Relaxed structures: amorphous Sb40Se35Te25

A learned potential made each cell by melting and quenching, and DFT then relaxed it at 0 K.

A cell of the glass, with its volume free (Sb40Se35Te25), relaxed in r2SCAN+rVV10:
100
Lattice="14.8991 0 0 0 14.8991 0 0 0 14.8991" pbc="T T T"
Se 10.608 2.184 0.089
Sb 4.663 6.473 0.241
Te 1.809 6.461 0.345
Sb 10.644 14.46 0.324
Se 5.479 11.736 0.459
Sb 12.856 9.443 0.962
Sb 3.372 10.309 1.159
Te 14.509 11.913 1.18
Se 8.49 8.529 1.299
Te 4.969 3.797 1.441
Sb 3.405 14.508 1.423
Sb 9.116 11.066 1.535
Se 13.709 4.043 1.819
Sb 2.228 3.945 1.977
Se 5.683 0.419 2.308
Te 13.292 14.784 2.53
Te 4.515 8.238 2.68
Se 1.946 1.208 2.925
Se 13.892 7.74 2.852
Te 9.288 14.507 2.91
Sb 9.151 3.985 3.182
Se 11.077 10.737 3.229
Te 3.377 12.431 3.391
Sb 6.282 12.999 3.448
Sb 12.409 2.458 3.464
Te 6.991 5.922 3.507
Sb 0.9 9.29 3.56
Sb 11.447 13.178 4.23
Se 14.473 11.374 4.448
Se 7.588 2.321 4.608
Se 10.621 5.339 4.795
Sb 9.081 7.557 5.003
Te 6.768 10.021 5.083
Sb 3.318 1.219 5.221
Se 3.657 3.815 5.28
Te 14.343 3.181 5.535
Se 6.13 13.915 5.842
Sb 6.234 4.273 5.852
Sb 13.746 6.67 5.975
Te 1.353 7.994 6.073
Se 11.164 1.109 6.207
Te 0.749 0.935 6.448
Te 11.742 8.696 6.436
Sb 5.6 7.858 6.576
Se 9.449 12.668 6.605
Sb 8.632 1.057 6.907
Sb 14.607 10.89 6.976
Se 2.055 11.985 7.099
Se 13.076 13.059 7.093
Se 7.985 6.893 7.27
Sb 7.069 11.804 7.323
Sb 11.562 3.393 7.451
Se 5.198 1.637 8.058
Se 9.032 3.141 8.369
Sb 10.984 11.446 8.375
Sb 1.806 5.402 8.46
Se 13.655 6.101 8.571
Se 4.966 9.155 8.648
Se 4.899 5.364 8.673
Sb 11.12 7.168 8.835
Se 8.651 10.257 9.288
Te 13.181 2.107 9.414
Sb 5.099 14.342 9.499
Se 7.72 14.25 9.602
Se 1.816 14.412 9.613
Sb 2.182 11.792 9.74
Sb 13.58 13.805 9.74
Te 1.916 3.071 10.05
Se 14.603 11.242 10.184
Sb 4.822 3.139 10.309
Se 11.121 13.103 10.408
Te 1.928 7.278 10.534
Sb 4.912 7.129 10.592
Se 10.85 5.054 11.031
Te 11.545 8.994 10.978
Sb 8.257 12.14 11.09
Se 5.697 11.615 11.348
Sb 8.208 5.166 11.384
Te 8.032 2.349 11.644
Sb 11.626 2.595 11.749
Se 4.715 0.544 11.844
Sb 1.975 0.193 12.128
Sb 13.336 7.306 12.371
Sb 1.807 4.964 12.64
Se 4.425 4.965 12.602
Te 13.624 14.78 12.658
Se 13.604 3.878 12.934
Te 2.206 12.419 13.077
Te 3.764 8.934 13.304
Sb 14.272 11.972 13.276
Sb 6.241 10.172 13.416
Sb 9.412 8.171 13.764
Se 14.64 9.076 13.841
Te 8.124 14.268 13.863
Te 10.674 11.047 14.055
Te 7.83 5.603 14.152
Sb 7.985 2.174 14.437
Se 1.866 2.64 14.564
Te 11.677 6.682 14.599
Sb 14.113 2.231 14.859

A cell of the glass, with its volume free (Sb40Se35Te25), relaxed in r2SCAN+rVV10:
100
Lattice="14.8004 0 0 0 14.8004 0 0 0 14.8004" pbc="T T T"
Se 13.261 14.092 0.023
Te 5.878 2.136 0.48
Sb 5.24 5.739 0.561
Te 9.763 0.621 0.793
Se 12.958 3.268 0.89
Se 2.668 5.232 1.006
Te 2.055 0.627 1.308
Te 9.146 4.614 1.421
Sb 4.693 14.327 1.602
Se 12.931 10.937 1.735
Sb 10.046 11.922 1.763
Se 5.566 7.639 2.292
Te 3.915 11.279 2.308
Sb 1.065 10.59 2.412
Sb 12.012 0.958 2.527
Sb 7.796 2.401 2.68
Sb 3.527 2.634 2.676
Se 9.373 9.589 2.732
Te 14.645 7.074 2.79
Te 7.639 13.106 2.859
Sb 11.844 8.744 3.135
Sb 2.422 6.088 3.488
Sb 7.447 6.419 3.673
Se 0.922 12.812 3.738
Se 4.777 0.663 3.982
Se 6.264 4.151 4.088
Sb 12.902 5.065 4.125
Te 11.173 13.486 4.204
Te 10.573 2.77 4.365
Se 1.81 3.693 4.433
Sb 6.998 10.925 4.6
Se 14.437 0.896 4.664
Se 11.029 6.714 4.861
Te 3.356 9.183 5.174
Se 12.427 10.246 5.242
Sb 13.776 13.193 5.401
Sb 14.488 8.795 5.988
Se 9.192 11.194 6.113
Se 5.517 12.498 6.077
Te 6.742 7.48 6.22
Se 8.21 0.433 6.515
Sb 10.756 0.915 6.489
Se 14.05 4.96 6.45
Se 2.424 7.344 6.689
Sb 2.726 11.501 6.716
Sb 0.51 2.002 6.814
Sb 4.554 5.726 7.053
Sb 9.479 4.925 7.344
Te 2.785 0.282 7.354
Sb 12.8 6.995 7.608
Sb 9.383 8.759 7.824
Se 0.352 10.555 7.811
Sb 7.613 12.47 7.917
Te 6.671 3.493 8.116
Se 10.707 2.89 8.457
Te 13.617 0.505 8.591
Se 2.386 4.266 8.659
Sb 12.138 12.061 8.92
Sb 8.357 1.241 9.134
Te 7.257 9.891 9.229
Sb 4.009 2.195 9.351
Se 5.049 6.819 9.398
Se 11.501 9.518 9.394
Te 3.714 11.551 9.428
Se 9.121 6.424 9.469
Se 14.701 6.686 9.469
Sb 1.109 13.836 9.498
Te 5.891 14.444 9.774
Te 9.854 13.355 9.932
Sb 14.658 9.024 10.544
Sb 14.612 2.982 10.616
Sb 6.792 4.917 10.643
Sb 2.963 5.724 10.832
Te 2.677 9.474 11.002
Te 13.572 12.501 11.39
Te 1.751 1.038 11.466
Se 4.508 3.819 11.803
Te 11.701 5.391 11.847
Te 8.47 2.645 11.946
Se 12.65 1.839 12.019
Sb 6.347 12.093 12.094
Sb 10.209 7.733 12.343
Sb 6.305 8.382 12.392
Sb 6.272 0.969 12.601
Se 0.765 4.239 12.743
Sb 11.438 13.848 12.864
Se 0.288 8.042 13.044
Te 3.914 13.195 13.092
Se 8.02 6.699 13.436
Se 7.806 13.819 13.379
Se 4.215 7.271 13.488
Te 10.219 11.304 13.567
Sb 13.702 5.955 13.824
Sb 14.352 1.622 14.039
Sb 12.874 10.077 14.082
Se 6.595 10.324 14.1
Sb 10.66 3.094 14.267
Sb 3.368 10.7 14.32
Se 11.46 7.875 14.7
Se 0.947 11.619 14.792

A cell of the glass, with its volume free (Sb40Se35Te25), relaxed in r2SCAN+rVV10:
100
Lattice="14.7575 0 0 0 14.7575 0 0 0 14.7575" pbc="T T T"
Te 7.364 11.182 0.151
Te 10.408 2.567 0.368
Se 6.152 7.747 0.643
Se 3.91 10.595 0.82
Sb 9.927 12.603 0.85
Sb 14.537 1.891 1.031
Sb 4.086 3.435 1.118
Te 0.527 8.436 1.304
Se 0.532 4.344 1.371
Sb 7.048 5.526 1.62
Sb 13.697 11.217 1.643
Te 11.41 5.995 1.684
Sb 3.317 14.293 1.744
Se 8.56 14.652 1.867
Se 12.443 13.662 2.005
Sb 4.28 8.482 2.292
Te 9.894 8.782 2.334
Se 5.053 1.353 2.428
Se 1.271 0.762 2.898
Se 1.111 11.865 2.889
Se 4.907 5.078 3.048
Sb 6.921 13.014 3.165
Te 9.374 11.387 3.572
Te 12.874 2.255 3.721
Se 8.42 3.325 3.663
Se 5.921 9.694 3.9
Se 12.829 10.116 3.969
Sb 10.276 5.059 4.226
Te 8.382 7.239 4.233
Sb 13.547 14.214 4.41
Te 13.703 6.228 4.643
Sb 9.719 0.936 4.732
Te 3.802 13.237 4.678
Se 1.705 8.935 4.893
Se 1.893 4.036 5.123
Sb 0.125 11.069 5.182
Sb 2.815 1.423 5.317
Sb 6.165 3.223 5.475
Te 7.198 14.654 5.492
Sb 4.25 10.52 5.879
Sb 14.243 3.506 5.998
Te 11.33 13.456 6.036
Sb 11.438 8.241 6.347
Se 5.545 5.659 6.45
Sb 0.612 7.331 6.611
Te 0.57 0.716 6.838
Se 10.197 2.156 7.041
Se 6.444 11.32 7.165
Se 4.332 2.231 7.517
Sb 8.02 3.265 7.713
Sb 3.4 4.699 7.729
Sb 8.491 6.135 7.661
Se 9.581 9.521 7.733
Se 2.392 12.013 7.703
Te 13.628 9.327 7.826
Te 11.317 5.856 7.94
Sb 5.118 13.219 8.317
Te 3.913 8.264 8.382
Sb 13.246 13.081 8.456
Te 0.685 3.454 9.091
Te 12.29 0.802 9.428
Te 7.722 14.126 9.454
Sb 2.521 10.486 9.722
Sb 6.422 8.967 9.826
Sb 10.852 9.26 10.013
Sb 6.837 1.958 10.123
Se 3.286 0.615 10.231
Te 11.241 12.088 10.177
Te 0.121 6.13 10.325
Te 7.631 6.432 10.278
Te 4.577 4.635 10.593
Se 4.716 11.781 10.562
Se 0.408 12.781 10.6
Sb 12.509 4.506 10.751
Sb 2.375 2.841 11.328
Se 8.741 10.112 11.44
Sb 14.237 0.864 11.482
Se 8.799 2.763 11.598
Sb 3.336 7.105 11.565
Te 14.135 8.678 11.77
Se 5.453 8.477 12.216
Se 11.146 6.155 12.277
Sb 3.242 13.77 12.306
Sb 7.276 12.768 12.364
Sb 13.563 11.939 12.489
Se 13.156 2.989 12.755
Se 9.496 14.023 12.983
Se 12.986 14.351 13.357
Se 5.536 14.482 13.436
Sb 0.769 5.029 13.574
Sb 8.138 1.445 13.847
Sb 8.989 9.021 13.922
Sb 2.016 9.726 14.023
Te 2.307 1.205 14.126
Se 3.028 6.345 14.067
Sb 13.571 7.227 14.114
Se 0.891 12.092 14.242
Sb 9.714 5.118 14.306
Se 6.162 3.924 14.36
Se 11.279 9.999 14.511

A cell of the glass, with its volume free (Sb40Se35Te25), relaxed in r2SCAN+rVV10:
100
Lattice="14.8002 0 0 0 14.8002 0 0 0 14.8002" pbc="T T T"
Te 14.588 7.88 0.475
Sb 10.746 12.384 0.479
Se 8.768 2.487 0.589
Te 4.567 1.17 0.794
Sb 14.613 14.009 0.919
Te 12.563 4.494 0.982
Te 3.375 8.955 1.097
Sb 9.046 8.956 1.269
Sb 0.075 2.954 1.495
Te 7.558 13.272 1.513
Sb 4.631 3.689 2.046
Sb 0.903 9.941 2.103
Te 11.529 0.042 2.257
Sb 5.318 10.44 2.581
Se 3.568 12.357 2.588
Se 10.528 7.269 2.716
Sb 13.769 6.54 2.801
Sb 8.76 0.566 2.966
Se 11.846 10.437 3.126
Se 0.953 4.858 3.322
Se 6.489 6.952 3.398
Sb 8.383 5.117 3.463
Te 2.468 1.007 3.588
Se 6.547 3.113 3.803
Se 0.942 8.419 4.207
Se 13.753 1.63 4.268
Sb 4.574 14.045 4.288
Te 14.615 12.534 4.494
Sb 11.72 12.649 4.588
Sb 10.879 8.756 4.87
Se 8.554 9.96 4.947
Se 8.421 13.632 5.171
Te 4.74 9.904 5.268
Se 10.1 2.283 5.406
Se 12.583 5.257 5.529
Sb 6.882 8.129 5.734
Sb 14.667 3.646 5.787
Sb 1.108 14.748 5.884
Se 8.786 5.603 6
Sb 12.081 0.722 6.104
Sb 3.739 5.736 6.156
Sb 4.334 2.792 6.296
Sb 0.902 10.144 6.375
Se 3.236 13.237 6.374
Se 11.633 11.349 6.888
Sb 7.931 0.647 6.953
Sb 10.833 4.181 7.122
Te 1.222 5.983 7.326
Se 13.778 8.914 7.459
Sb 9.382 11.985 7.997
Se 2.614 2.126 8.125
Te 13.22 2.307 8.107
Te 6.313 3.528 8.343
Te 3.159 8.819 8.379
Se 6.228 13.929 8.445
Te 4.981 6.1 8.715
Te 10.059 14.734 8.713
Se 1.033 11.704 8.909
Sb 0.582 14.263 9.151
Te 6.753 9.953 9.396
Te 13.17 5.72 9.649
Sb 4.125 11.187 9.608
Sb 12.911 11.212 9.666
Te 9.026 5.854 9.783
Sb 0.511 7.919 9.757
Sb 4.949 1.586 10.048
Sb 2.408 4.46 9.966
Se 10.283 11.102 10.295
Sb 11.315 7.656 10.659
Sb 7.636 13.864 10.7
Se 2.47 14.242 10.949
Se 0.502 2.749 11.049
Te 13.223 13.797 11.01
Se 7.443 1.614 11.256
Te 11.47 2.781 11.627
Sb 7.72 8.585 11.661
Se 4.17 3.441 11.827
Te 13.661 9.407 11.804
Te 1.676 6.459 12.016
Se 3.289 10.394 11.998
Se 5.633 7.117 12.117
Sb 1.068 12.326 12.162
Sb 9.534 4.727 12.308
Sb 13.859 4.711 12.33
Se 5.417 13.803 12.384
Se 11.423 6.482 13.002
Sb 2.143 1.98 13.136
Te 10.152 14.116 13.059
Te 7.369 10.648 13.631
Sb 4.729 11.688 13.801
Se 14.179 1.154 14.017
Te 10.729 9.803 13.958
Sb 7.238 0.536 14.229
Sb 11.15 1.657 14.473
Se 1.985 13.099 14.494
Se 1.713 4.119 14.606
Se 5.788 4.474 14.68
Sb 5.922 7.048 14.717
Se 13.314 12.043 14.679
Se 8.492 6.783 14.757

A cell of the glass, with its volume free (Sb40Se35Te25), relaxed in r2SCAN+rVV10:
100
Lattice="14.8427 0 0 0 14.8427 0 0 0 14.8427" pbc="T T T"
Se 6.727 7.021 0.092
Se 10.727 7.61 0.063
Sb 8.573 8.956 0.233
Te 1.756 12.38 0.285
Se 2.601 1.531 0.439
Sb 5.586 3.061 0.619
Se 6.07 0.549 1.098
Se 8.053 3.663 1.106
Se 5.313 10.618 1.093
Sb 3.61 5.726 1.311
Se 11.896 11.939 1.253
Sb 8.61 1.041 1.736
Sb 2.935 9.693 1.655
Sb 13.489 14.755 1.786
Te 13.953 2.73 2.112
Te 0.958 6.14 2.194
Se 8.204 13.005 2.213
Sb 2.019 14.419 2.189
Se 4.289 3.69 2.814
Se 9.11 9.174 2.837
Se 4.314 7.617 3.084
Sb 4.707 13.42 3.06
Se 11.41 0.162 3.404
Se 13.042 7.321 3.394
Sb 10.484 12.55 3.426
Sb 10.506 6.315 3.488
Se 10.73 3.574 3.741
Sb 6.829 9.875 3.944
Te 7.305 5.671 4.05
Se 7.221 1.915 4.375
Se 3.802 11.363 4.48
Sb 2.281 6.774 4.681
Se 1.189 9.096 5.006
Se 4.175 0.222 5.084
Te 1.024 2.527 5.15
Se 0.641 13.208 5.159
Sb 8.825 3.731 5.521
Sb 13.148 4.522 5.484
Sb 13.684 8.178 5.794
Sb 7.299 7.788 5.916
Te 7.955 11.606 5.916
Sb 14.148 0.463 6.151
Te 10.866 6.301 6.315
Sb 10.011 9.652 6.265
Te 12.21 11.614 6.301
Sb 2.969 13.084 6.314
Sb 7.107 0.247 6.351
Te 4.776 3.959 6.5
Te 9.891 0.673 6.929
Se 14.813 6.075 6.928
Te 4.723 8.209 7.022
Se 12.51 2.877 7.406
Sb 2.201 3.349 7.602
Sb 10.299 12.959 7.983
Te 6.235 2.256 8.277
Te 3.026 0.816 8.432
Te 0.29 0.287 8.824
Se 10.142 9.571 8.831
Te 2.365 10.12 8.791
Sb 4.756 6.051 8.929
Sb 14.163 11.798 8.922
Se 5.878 12.293 8.898
Te 7.656 5.948 8.977
Sb 13.56 4.037 9.571
Sb 7.714 8.828 9.702
Te 13.503 9.116 9.672
Te 12.235 13.772 9.812
Te 11.417 5.898 9.893
Sb 10.029 3.416 10.097
Sb 3.492 12.457 10.061
Se 7.974 0.797 10.325
Sb 7.815 12.945 10.488
Te 1.276 6.389 10.715
Se 12.211 2.312 10.995
Se 5.15 7.649 11.169
Sb 1 9.285 11.287
Se 0.343 12.303 11.369
Te 1.442 2.769 11.562
Se 5.343 3.796 11.565
Te 4.465 0.153 11.9
Se 8.854 8.254 11.914
Sb 7.062 5.833 11.976
Te 11.094 11.219 12.169
Se 3.697 11.118 12.268
Sb 7.029 1.989 12.513
Se 9.145 3.76 12.528
Sb 11.768 8.47 12.589
Se 7.169 12.155 12.845
Sb 1.709 0.391 13.143
Sb 1.346 5.035 13.188
Sb 13.6 11.824 13.478
Se 13.59 5.194 13.571
Sb 5.391 9.012 13.625
Te 13.498 0.534 13.74
Se 14.092 9.285 13.834
Sb 4.771 12.967 13.845
Te 9.736 0.286 13.967
Se 2.952 8.279 14.255
Sb 12.458 3.098 14.594
Sb 9.619 12.382 14.702

A cell of the glass, with its volume free (Sb40Se35Te25), relaxed in r2SCAN+rVV10:
100
Lattice="14.9389 0 0 0 14.9389 0 0 0 14.9389" pbc="T T T"
Se 1.181 7.006 0.111
Sb 2.363 1.885 0.35
Sb 8.113 10.36 0.358
Sb 12 10.656 0.441
Se 11.969 1.781 0.683
Sb 8.966 1.57 1.139
Se 6.861 8.038 1.114
Se 0.421 3.417 1.287
Sb 0.712 12.86 1.396
Te 6.256 0.492 1.556
Se 12.747 8.494 1.714
Sb 0.428 8.882 1.788
Se 5.049 4.336 2.023
Sb 1.906 5.337 2.315
Te 5.901 11.319 2.336
Sb 8.294 4.195 2.479
Te 9.986 10.585 2.506
Te 13.061 12.731 2.47
Sb 7.873 13.262 2.818
Se 10.869 4.288 3.118
Te 1.191 0.671 3.437
Te 2.279 11.55 3.437
Te 3.614 8.058 3.478
Sb 13.139 0.6 3.609
Sb 4.753 2.146 3.664
Te 14.605 6.294 3.831
Se 10.288 0.421 4.052
Se 8.376 7.025 4.051
Sb 5.097 5.732 4.302
Sb 10.792 6.66 4.484
Te 7.27 2.996 4.923
Te 0.314 10.366 4.992
Te 2.95 4.105 5.13
Se 7.546 13.25 5.414
Sb 1.441 7.787 5.492
Sb 10.427 2.836 5.626
Se 13.139 2.836 5.562
Sb 1.886 14.264 5.805
Sb 5.125 12.464 5.916
Te 13.393 13.853 5.938
Se 4.366 0.151 6.021
Te 6.199 9.361 6.053
Se 10.413 9.552 6.088
Sb 10.48 14.015 6.333
Te 10.63 5.455 7.16
Sb 7.788 5.99 7.164
Se 1.274 1.294 7.405
Se 14.192 8.028 7.558
Sb 8.475 10.09 7.642
Sb 13.626 1.362 7.692
Se 2.692 9.796 7.733
Sb 12.44 10.309 7.771
Se 4.564 6.51 7.914
Te 10.179 1.269 8.069
Sb 1.408 5.02 8.303
Se 5.549 12.347 8.497
Se 14.845 11.9 8.584
Sb 5.115 8.995 8.671
Sb 2.865 12.452 8.885
Se 8.149 7.886 9.03
Se 11.13 12.676 9.001
Te 3.46 3.113 9.132
Se 14.272 3.721 9.134
Te 7.394 3.915 9.078
Sb 0.735 9.19 9.492
Se 11.759 9.069 9.961
Sb 5.119 5.22 10.139
Sb 13.376 13.418 10.115
Te 1.645 6.586 10.668
Se 10.926 4.603 10.829
Sb 13.469 5.894 10.868
Se 2.959 14.672 10.869
Te 3.013 10.945 11.241
Sb 1.676 2.082 11.378
Sb 10.654 11.017 11.419
Se 11.988 0.889 11.834
Se 6.364 14.149 11.754
Sb 8.842 0.024 11.973
Se 7.473 6.87 12.09
Sb 10.141 6.839 12.185
Se 13.022 11.826 12.191
Sb 1.768 13.188 12.652
Te 6.109 10.314 12.833
Te 14.292 4.143 12.928
Se 13.173 7.776 12.858
Te 3.617 3.187 13.066
Sb 11.345 3.238 13.18
Te 8.315 2.481 13.433
Se 0.619 0.76 13.733
Se 4.326 6.743 13.717
Se 10.205 9.419 13.662
Sb 6.025 12.969 14.03
Sb 12.384 14.644 14.126
Te 9.676 13.43 14.19
Sb 6.741 5.93 14.328
Se 3.488 13.301 14.623
Te 10.293 5.73 14.754
Se 0.349 10.695 14.795
Sb 13.508 6.191 14.867
Sb 4.635 9.045 14.88
